Relaxed structures: amorphous Sb28Ge10Te37S25

A learned potential made each cell by melting and quenching, and DFT then relaxed it at 0 K.

A cell of the glass, with its volume free (10 Ge, 25 S, 28 Sb and 37 Te atoms), relaxed in r2SCAN+rVV10:
100
Lattice="14.7718 0 0 0 14.7718 0 0 0 14.7718" pbc="T T T"
Te 2.975 12.468 0.211
S 4.367 1.881 0.423
Te 13.916 8.98 0.381
S 8.521 9 0.451
Te 12.36 4.9 0.884
Sb 6.274 3.476 1.063
Te 4.729 5.921 1.131
Te 12.264 11.157 1.068
Te 8.782 1.012 1.184
S 0.886 1.311 1.77
S 3.137 9.121 1.774
Te 13.935 13.272 1.815
Te 0.946 5.866 1.942
Te 8.82 5.702 1.971
Sb 6.842 7.722 1.952
Sb 1.221 10.625 2.133
Ge 3.098 1.322 2.153
Ge 3.633 13.65 2.457
Sb 13.262 7.039 2.632
Te 5.902 12.414 2.771
S 9.56 12.402 2.759
Ge 8.015 14.013 2.893
S 6.4 3.107 3.449
Sb 8.921 2.698 3.584
Sb 2.608 7.499 3.586
Te 12.098 1.658 3.887
S 3.137 2.743 3.851
Sb 0.623 2.79 3.91
Te 10.848 9.071 3.941
S 2.206 12.499 3.861
Sb 8.454 10.516 4.225
Te 0.555 9.183 4.614
S 4.617 9.573 4.803
Sb 11.048 13.853 5.08
Te 8.165 0.464 5.212
S 7.52 7.998 5.307
Te 12.809 5.751 5.469
Sb 10.042 6.507 5.541
S 0.574 0.993 5.635
Sb 4.425 5.098 5.585
Te 13.442 12.293 5.57
Sb 3.155 11.282 5.866
Te 5.17 13.318 5.89
Te 1.595 5.02 6.232
Sb 12.219 2.921 6.428
Ge 5.735 8.519 6.46
Sb 11.753 10.309 6.683
Te 9.247 11.749 6.701
Te 5.596 2.845 6.84
Te 9.496 3.732 6.767
Sb 1.963 2.117 7.335
S 4.966 6.65 7.415
Te 11.04 0.337 7.689
Te 14.04 8.293 8.039
Te 9.805 7.858 8.07
S 6.037 9.979 8.165
Te 4.025 14.49 8.215
S 2.538 8.967 8.257
S 0.992 12.089 8.526
S 7.921 1.202 8.84
S 0.042 1.978 8.863
Sb 13.309 13.954 8.918
Sb 1.5 6.819 9.042
Sb 11.958 6.411 9.182
Ge 4.362 9.299 9.476
Te 12.15 11.363 9.51
Sb 5.976 2.536 9.715
Ge 14.713 10.371 9.849
Ge 2.67 12.872 9.754
Sb 7.461 5.141 9.884
Te 10.04 3.995 10.207
Te 3.105 4.062 10.164
S 6.536 12.898 10.405
S 4.88 7.372 10.516
Ge 7.94 14.622 10.582
S 14.025 4.68 10.713
S 9.875 13.563 10.821
Sb 11.539 0.6 10.897
Sb 0.82 2.712 11.181
Te 3.691 11.003 11.3
S 7.855 9.431 11.634
Te 2.544 14.719 11.576
Te 11.941 7.706 11.687
Te 1.457 7.772 11.937
Ge 6.286 7.938 12.154
Te 0.065 11.693 12.607
Sb 5.637 13.385 12.641
Te 7.071 1.128 12.654
Sb 3.111 5.481 12.714
Te 7.12 5.546 12.685
Sb 14.132 5.948 12.818
Te 10.359 3.553 12.99
Sb 12.069 11.987 12.964
S 1.351 4.127 13.618
Te 12.22 14.709 13.605
Ge 7.336 10.149 13.731
S 5.295 9.132 13.786
S 7.571 12.303 13.994
Sb 0.651 14.037 14.103
Sb 10.26 6.149 14.168

A cell of the glass, with its volume free (10 Ge, 25 S, 28 Sb and 37 Te atoms), relaxed in r2SCAN+rVV10:
100
Lattice="14.6831 0 0 0 14.6831 0 0 0 14.6831" pbc="T T T"
Sb 6.701 10.759 0.023
Te 9.732 1.4 0.212
Sb 10.79 11.544 0.281
Te 13.709 3.811 0.38
S 0.562 7.601 0.377
Te 9.536 5.437 0.75
Sb 4.051 7.923 0.836
S 6.47 8.375 0.873
S 1.838 13.598 1.099
Sb 13.768 0.194 1.414
Sb 7.861 3.185 1.515
Te 11.535 9.126 1.466
Ge 0.742 11.431 1.738
Ge 5.68 14.464 1.913
Te 8.513 11.788 2.059
Te 1.647 4.516 2.159
S 4.057 1.372 2.274
Te 11.045 0.488 2.455
S 13.495 12.647 2.481
Sb 11.942 3.93 2.639
S 5.402 4.87 2.796
Te 4.782 12.248 3.067
S 7.246 0.71 3.161
Sb 9.222 9.202 3.17
Ge 2.497 14.338 3.245
S 12.28 6.221 3.429
Sb 0.005 6.775 3.405
Ge 1.221 2.239 3.602
Te 3.531 8.567 3.668
Sb 7.118 5.92 4.136
Te 8.831 3.602 4.202
Te 13.787 9.44 4.336
Sb 5.362 2.156 4.351
S 13.753 3.082 4.406
Sb 3.201 5.373 4.581
Ge 1.565 9.732 5.001
S 10.358 10.557 4.96
S 1.694 11.989 5.043
S 6.902 9.673 5.098
S 2.808 2.915 5.288
Ge 5.735 13.046 5.381
Sb 13.947 12.349 5.464
Sb 12.607 1.159 5.616
S 7.963 13.188 5.61
S 0.079 0.065 5.7
S 4.696 0.258 5.878
Te 0.658 6.004 5.998
Ge 8.393 11.015 5.956
Te 10.385 7.508 6.062
Te 5.676 5.513 6.547
Te 10.28 4.908 7.088
S 4.856 12.034 7.178
Te 2.284 8.799 7.366
Sb 5.019 9.588 7.424
Te 8.05 1.74 7.777
S 12.644 2.185 7.848
Te 10.879 13.534 7.788
Sb 8.3 8.14 7.927
S 8.645 10.594 8.13
Sb 4.049 2.859 8.247
Te 14.408 11.254 8.208
Sb 14.675 3.507 8.296
Sb 7.774 4.462 8.624
S 2.903 5.049 8.761
Sb 11.789 9.413 8.767
Te 1.727 1.317 8.926
S 13.302 7.495 9.055
Sb 2.667 12.84 9.315
Sb 10.114 0.984 9.539
Sb 6.964 13.08 9.678
Sb 12.929 13.049 9.804
S 9.815 8.033 9.923
Sb 11.606 5.937 9.999
Te 3.841 10.201 10.049
S 5.299 3.236 10.408
Te 6.053 7.088 10.392
Ge 4.258 5.197 10.55
Te 4.658 14.437 10.605
Te 13.669 3.844 10.911
Te 11.967 10.835 11.234
Te 9.037 4.019 11.285
Te 6.412 10.777 11.27
Te 8.753 14.19 11.526
Te 1.047 12.726 11.632
S 0.553 8.51 11.746
Sb 0.283 0.851 11.84
Sb 7.717 6.23 12.588
Te 11.769 6.88 12.835
Te 3.352 5.684 12.951
Sb 14.608 6.364 12.957
Te 8.958 10.315 13.058
Te 2.387 1.738 13.428
Te 12.756 14.533 13.491
Sb 11.182 3.984 13.572
Ge 3.256 13.853 13.559
Te 5.716 4.539 13.792
Ge 0.907 9.388 13.754
Te 3.35 10.257 14.105
Te 6.096 14.277 14.121
S 14.28 11.057 14.346

A cell of the glass, with its volume free (10 Ge, 25 S, 28 Sb and 37 Te atoms), relaxed in r2SCAN+rVV10:
100
Lattice="14.6706 0 0 0 14.6706 0 0 0 14.6706" pbc="T T T"
Sb 10.37 3.296 0.083
Sb 6.271 11.103 0.429
Te 8.67 0.75 0.737
Sb 9.325 8.318 0.683
Sb 3.489 0.748 0.867
Te 8.327 4.885 1.235
Te 1.127 13.852 1.169
Te 13.602 1.993 1.391
Ge 1.792 11.336 1.417
Sb 6.703 2.489 1.778
Te 2.784 7.208 1.923
Te 11.188 13.008 1.899
Te 6.78 8.227 2.018
Sb 2.095 2.957 2.253
Te 14.517 6.356 2.349
Te 14.22 10.459 2.437
S 7.414 12.043 2.465
Te 11.694 5.674 2.645
S 10.227 9.466 2.648
S 3.586 11.021 2.653
Te 5.014 0.016 3.13
Ge 12.731 0.089 3.051
S 4.177 3.893 3.308
Ge 8.153 10.096 3.279
Sb 13.384 3.194 3.998
Sb 0.471 8.366 4.239
Sb 0.123 13.553 4.339
Sb 7.091 5.4 4.425
S 11.686 1.473 4.512
Ge 3.173 12.495 4.475
Te 7.567 2.553 4.581
Te 1.151 1.53 4.868
Sb 4.586 2.174 5.049
Ge 11.275 6.231 5.13
S 5.281 11.371 5.132
S 8.244 9.924 5.442
Te 8.993 13.791 5.454
S 9.043 6.468 5.601
Sb 10.939 11.685 5.599
Te 1.337 5.352 5.696
Te 12.644 8.393 5.793
S 4.505 8.188 6.021
S 1.896 10.895 5.962
Ge 3.901 10.244 6.532
S 11.908 4.564 6.566
Te 13.207 13.003 6.69
Sb 7.214 12.076 6.793
Te 5.696 4.849 6.908
Sb 9.577 3.956 7.28
Ge 3.47 6.499 7.311
Te 5.825 14.583 7.281
S 1.954 13.895 7.822
Ge 0.704 4.392 8.011
Sb 10.023 8.758 7.978
S 10.309 11.218 7.972
Te 14.026 2.126 8.234
Ge 3.987 13.315 8.548
Sb 0.565 8.637 8.589
Te 7.196 8.6 8.607
S 4.339 11.06 8.636
Te 9.982 1.724 9.002
S 2.64 4.178 9.133
S 9.683 5.613 9.109
Sb 1.556 0.894 9.621
Te 14.015 6.098 9.567
Sb 7.259 5.8 9.707
Te 3.035 8.088 9.909
Te 6.64 2.509 9.971
Te 7.556 12.238 10.442
Sb 12.464 0.249 10.523
Te 11.185 8.58 10.59
S 0.221 9.986 10.566
Sb 12.639 11.049 10.711
S 4.071 14.072 10.695
Sb 11.244 3.639 10.947
Sb 1.879 5.645 11.029
Sb 8.028 9.489 11.324
Te 0.259 13.796 11.441
S 4.777 5.522 11.516
Ge 4.927 3.226 11.746
Sb 5.091 12.081 11.797
S 8.236 6.563 12.009
S 12.722 2.078 12.152
Te 10.478 13.623 12.176
S 5.701 9.015 12.354
Te 2.51 2.565 12.525
S 9.223 3.255 12.492
Sb 7.739 1.136 12.582
Te 11.582 5.672 13.35
Sb 6.148 6.759 13.263
Te 14.653 7.617 13.257
Te 12.889 10.739 13.547
S 6.064 2.68 13.622
Te 2.374 10.754 13.644
Te 14.299 4.905 13.789
S 5.828 13.302 13.848
Sb 2.72 7.959 13.863
Te 8.925 10.81 13.974
Sb 12.57 13.499 14.128
Te 2.807 4.632 14.538

A cell of the glass, with its volume free (10 Ge, 25 S, 28 Sb and 37 Te atoms), relaxed in r2SCAN+rVV10:
100
Lattice="14.7378 0 0 0 14.7378 0 0 0 14.7378" pbc="T T T"
Te 14.723 8.872 0.038
Te 13.298 12.399 0.166
Te 7.216 8.814 0.378
S 12.55 1.521 0.614
Sb 2.388 10.322 0.615
S 10.776 9.659 0.73
Sb 4.011 3.392 0.823
Te 5.101 12.461 0.803
Ge 9.581 7.713 1.044
Ge 8.843 10.752 1.011
Te 1.461 0.22 1.261
Sb 14.249 3.134 1.419
Te 9.828 3.928 1.449
Ge 6.726 14.666 1.697
Ge 0.052 12.935 2.222
S 12.613 6.791 2.288
Te 3.246 8.137 2.251
Te 5.812 4.938 2.383
Sb 7.674 2.786 2.715
Sb 13.613 9.018 2.661
S 1.292 11.241 2.931
S 8.397 11.362 3.134
Sb 3.667 13.314 3.15
S 10.31 0.395 3.342
Ge 10.566 6.97 3.287
S 5.195 0.521 3.396
Sb 11.369 12.922 3.438
Te 1.597 5.437 3.53
Sb 5.568 9.373 3.546
Te 12.726 3.132 3.859
S 13.664 13.85 3.92
S 7.651 7.732 3.966
S 10.9 8.964 4.449
Sb 0.938 8.002 4.483
Ge 8.76 9.544 4.493
Te 2.538 2.116 4.707
S 4.84 11.781 4.691
Ge 14.528 4.515 5.17
Te 8.585 3.28 5.351
Sb 10.818 5.237 5.455
Sb 9.356 0.186 5.615
Sb 5.212 2.73 5.63
Te 4.437 7.943 5.755
S 10.634 12.581 5.763
Te 13.632 6.713 6.281
S 7.933 10.477 6.314
Sb 2.959 10.775 6.315
Te 2.39 13.648 6.474
Te 0.976 2.821 6.843
Te 13.72 11.042 6.827
Sb 14.344 13.873 6.85
S 11.144 1.089 7.083
Te 9.283 6.465 7.518
Te 5.519 0.767 7.639
Sb 6.479 8.713 7.632
Te 5.156 4.739 7.686
Sb 11.044 8.654 7.85
Te 4.959 11.087 8.316
S 8.61 13.611 8.439
Sb 11.153 13.742 8.42
Te 0.913 10.246 8.624
S 8.495 2.521 9.095
Te 9.013 10.103 9.26
S 14.471 14.015 9.343
Te 2.629 6.043 9.549
Sb 5.876 2.819 9.638
Sb 1.898 12.944 9.577
S 12.504 7.92 9.711
Ge 8.747 0.425 10.01
Te 5.05 7.283 10.195
Te 14.667 3.624 10.273
S 11.243 4.691 10.429
Te 3.094 1.105 10.623
S 10.85 0.271 10.676
Ge 9.228 3.868 10.847
Sb 5.532 13.326 10.928
S 7.561 5.216 11.084
Sb 3.671 9.636 11.285
Te 1.088 7.527 11.356
Te 12.334 11.676 11.493
S 7.294 0.177 11.682
Sb 9.517 11.933 11.85
Sb 12.157 8.888 11.911
Te 9.286 8.978 11.884
Sb 12.474 3.165 11.986
Te 6.211 10.875 12.183
S 14.379 0.539 12.332
Sb 1.331 2.44 12.406
Te 1.845 12.146 12.434
S 9.382 2.706 12.759
Te 4.143 4.709 13.036
Sb 3.774 14.215 13.088
S 3.816 8.643 13.632
Te 10.338 6.359 13.686
Sb 8.106 4.525 13.902
Te 13.854 4.887 13.934
Sb 2.2 6.665 13.851
Te 5.972 1.738 14.421
Ge 14.044 0.109 14.479
Te 9.042 12.979 14.519

A cell of the glass, with its volume free (10 Ge, 25 S, 28 Sb and 37 Te atoms), relaxed in r2SCAN+rVV10:
100
Lattice="14.7662 0 0 0 14.7662 0 0 0 14.7662" pbc="T T T"
Sb 10.779 4.704 0.283
Te 0.99 10.403 0.415
Te 13.768 2.553 0.465
Te 6.224 13.508 0.642
Sb 4.557 1.893 0.658
Sb 8.344 10.025 0.693
Te 6.835 3.622 0.78
Te 7.276 7.404 0.948
S 2.843 3.625 0.962
Sb 12.688 14.273 0.995
Te 0.89 0.227 1.22
Te 11.57 8.972 1.162
Te 2.255 7.041 1.397
Te 2.875 12.835 1.695
S 4.592 9.92 1.792
S 13.055 11.905 1.772
Ge 11.396 6.553 2.113
S 13.527 6.115 2.797
S 9.7 2.756 3.211
Sb 13.256 3.084 3.176
S 9.667 13.833 3.282
Te 6.071 3.853 3.416
Sb 3.586 5.354 3.388
Sb 2.947 9 3.398
Te 7.9 10.321 3.503
Sb 11.719 10.789 3.509
S 12.633 0.658 3.846
Sb 7.378 13.036 4.116
Te 9.83 6.813 4.185
Ge 10.447 0.906 4.256
Te 1.084 2.603 4.286
S 4.577 7.43 4.374
Sb 3.203 13.74 4.364
Te 0.602 12.847 4.639
Te 14.082 9.582 4.658
S 4.515 11.624 4.827
Sb 13.364 6.903 5.145
Sb 9.493 4.211 5.2
S 1.037 6.535 5.473
Te 5.904 1.074 5.807
S 11.876 3.937 5.965
Te 12.007 12.789 6.227
S 9.893 1.013 6.453
Te 3.986 4.612 6.503
S 7.972 12.614 6.508
Sb 14.222 14.642 6.472
Sb 1.134 4.297 6.597
Ge 4.275 10.872 6.943
Te 5.967 8.891 7.051
S 10.887 9.509 7.169
S 2.178 10.186 7.234
S 2.222 1.325 7.528
Ge 4.309 2.218 7.522
Ge 11.194 2.541 7.572
Ge 6.639 14.084 7.595
Sb 13.045 10.599 7.658
Sb 10.987 7.288 8.27
Sb 2.572 7.936 8.285
S 8.535 7.268 8.375
S 12.994 1.927 8.636
Te 4.697 12.7 8.743
Te 9.443 3.944 8.867
Te 0.255 13.361 8.891
Sb 7.88 9.576 9.027
S 0.233 8.076 9.219
Te 10.067 13.91 9.279
Sb 7.682 0.83 9.591
S 4.961 2.092 9.594
Sb 2.471 0.26 9.789
Te 2.554 4.888 9.995
S 13.727 4.873 10.426
S 3.649 8.667 10.368
Te 12.262 11.297 10.42
Sb 12.738 0.185 10.602
Sb 5.126 6.698 10.564
Ge 0.589 6.407 10.689
Te 11.492 8.063 10.977
Sb 9.537 11.885 11.108
Te 1.291 11.015 11.193
Ge 10.218 3.892 11.372
Ge 11.989 5.597 11.645
Te 7.007 8.78 11.602
Te 6.742 13.817 11.559
Te 0.515 1.7 11.653
Te 7.865 4.671 12.277
Te 10.952 1.682 12.455
Te 2.876 12.78 12.552
S 0.932 7.179 12.772
Sb 14.471 9.336 12.924
S 4.149 1.997 12.979
Sb 2.727 4.053 13.23
Te 13.442 13.137 13.193
Te 4.796 6.039 13.287
Ge 0.936 14.42 13.319
Sb 9.154 6.773 13.733
Sb 8.16 0.071 13.783
S 12.701 5.644 13.78
Te 6.115 11.174 13.79
Te 10.121 12.748 13.824
Sb 3.515 9.115 14.52

A cell of the glass, with its volume free (10 Ge, 25 S, 28 Sb and 37 Te atoms), relaxed in r2SCAN+rVV10:
100
Lattice="14.6596 0 0 0 14.6596 0 0 0 14.6596" pbc="T T T"
S 4.914 7.09 0.081
Te 0.011 4.025 0.239
Te 3.992 3.273 0.581
Sb 8.687 13.15 0.612
Sb 13.112 1.039 0.694
S 8.059 7.791 0.682
Te 6.8 11.078 0.807
Te 14.125 10.475 0.868
Sb 6.635 2.745 1.521
Sb 1.893 12.595 1.635
Te 12.114 6.828 1.668
S 12.49 13.491 1.73
Te 4.378 14.057 1.671
Sb 8.829 5.731 1.83
Te 10.897 2.402 1.927
Te 1.818 7.199 1.989
Sb 0.772 1.774 2.281
Sb 4.034 8.913 2.439
Te 10.259 10.624 2.509
S 6.639 4.878 2.765
Ge 10.774 8.236 3.357
Sb 0.038 9.323 3.382
Te 8.159 14.088 3.361
Sb 5.805 12.363 3.613
Ge 13.468 13.446 3.731
S 0.915 14.217 3.716
S 14.337 3.248 3.929
S 8.905 7.112 3.923
Ge 12.247 2.502 4.114
Te 2.861 4.617 4.123
Te 2.488 10.658 4.152
Te 4.332 1.459 4.271
Te 5.346 7.576 4.628
S 13.322 11.418 4.555
Sb 9.832 12.339 5.03
S 7.771 2.379 5.099
Te 7.813 10.259 5.146
Te 10.987 4.525 5.212
S 11.985 8.275 5.276
Te 12.187 0.251 5.515
Sb 2.751 6.946 5.669
Te 4.961 13.958 5.895
Sb 7.104 4.515 6.036
Sb 4.201 3.446 6.341
S 14.49 6.071 6.738
Sb 9.492 1.956 6.867
Te 0.213 10.216 6.948
Te 1.615 2.312 7.037
Sb 10.195 8.149 6.952
Sb 5.579 9.855 6.951
Ge 12.485 5.159 7.224
Te 8.494 13.926 7.362
Te 1.607 13.243 7.638
S 3.374 5.78 7.724
S 10.869 10.239 8.13
S 13.131 3.394 8.364
Sb 0.768 4.658 8.524
S 11.391 6.617 8.535
Te 8.065 3.736 8.563
Te 2.236 9.232 8.608
Te 6.817 7.892 8.714
Te 5.635 12.061 8.76
Te 5.152 1.388 8.968
Sb 13.087 9.678 9.123
Ge 3.06 11.686 9.125
Sb 2.381 0.754 9.339
S 10.848 1.116 9.465
Sb 9.921 13.5 9.963
Te 13.45 12.316 10.144
Sb 8.252 9.803 10.446
Ge 4.589 8.284 10.466
S 7.712 13.82 10.928
S 3.142 12.499 11.233
S 4.742 6.145 11.327
S 14.028 1.598 11.38
Ge 11.801 1.771 11.396
Te 2.504 3.46 11.374
Te 13.448 5.502 11.394
S 9.477 7.873 11.402
Te 6.117 2.684 11.488
Te 1.647 8.357 12.118
Te 11.121 4.175 12.187
Ge 8.254 0.92 12.328
Te 6.086 9.721 12.274
Ge 0.113 3.482 12.416
S 12.761 9.043 12.477
S 10.058 11.211 12.76
Sb 1.487 11.478 12.764
Sb 12.479 11.89 12.787
Te 10.957 14.489 12.933
Sb 3.922 1.549 13.024
Sb 3.166 6.165 13.277
Sb 6.903 6.92 13.301
Sb 10.492 8.842 13.506
Te 7.861 3.968 13.881
Ge 5.003 12.579 14.038
Te 1.1 14.195 13.981
Sb 14.306 7.928 14.233
S 7.141 0.148 14.285
S 3.198 10.945 14.537
